Relaxed point defects in MgCdS2 (P-4m2)

Each is one defect in a periodic cell, named by the atoms that it adds and removes. Nearby atoms may have rearranged, and its site needn't be the most stable one. Unless it was free, the lattice is the bulk crystal's, which may come from another functional.

One Cd vacancy (Cd15Mg16S32), relaxed in r2SCAN:
63
Lattice="-8.1737 -8.1737 0 8.1737 -8.1737 0 0 24.5211 11.4865" pbc="T T T"
Mg -4.077 -12.233 0.01
Mg -0.01 -8.201 0.01
Mg 4.097 -8.201 0.01
Mg -0.01 -4.059 0.01
S -7.195 -6.13 1.206
S -5.065 -6.13 1.206
S 0.06 -10.244 1.349
S -4.147 -2.07 1.349
S 0.06 -2.017 1.349
S 4.027 -2.017 1.349
S -0.018 -6.13 1.369
S 4.105 -6.13 1.369
Cd -2.043 -2.043 2.74
Cd 6.13 -2.043 2.74
Cd 2.043 -6.13 2.908
Cd -6.13 -2.171 3
Cd 2.043 -1.916 3
Cd -1.69 -6.13 3.211
Cd -2.397 2.043 3.211
S 2.043 -4.077 4.402
S -2.048 -4.009 4.386
S -2.039 -0.078 4.386
S 6.126 -0.078 4.386
S -6.13 -0.01 4.402
S 2.043 0.112 4.38
S 2.043 3.975 4.38
S -2.039 4.165 4.386
Mg 0.072 0.035 5.71
Mg 4.014 0.035 5.71
Mg 0.072 4.051 5.71
Mg 4.014 4.051 5.71
Mg -4.091 4.152 5.78
Mg 0.004 8.109 5.78
Mg 4.083 8.109 5.78
Mg 0.004 12.326 5.78
S -0.042 10.217 7.045
S 4.129 10.217 7.045
S -0.04 2.043 7.137
S -0.07 6.069 7.123
S 4.157 6.069 7.123
S -4.017 6.192 7.123
S -4.047 10.217 7.137
S -0.07 14.365 7.123
Cd 2.043 5.981 8.495
Cd 2.043 10.217 8.504
Cd 2.043 14.453 8.495
Cd -6.13 10.217 8.578
Cd -2.021 10.217 8.649
Cd 6.108 10.217 8.649
Cd -2.043 6.13 8.734
Cd -2.043 14.304 8.734
S 2.043 8.087 9.876
S 2.043 12.347 9.876
S -6.13 12.224 10.147
S 2.043 16.384 10.147
S -1.965 8.212 10.234
S -1.965 12.222 10.234
S 6.052 12.222 10.234
S -2.121 16.386 10.234
Mg 0.198 12.261 11.436
Mg 3.889 12.261 11.436
Mg -7.976 16.347 11.436
Mg -4.285 16.347 11.436
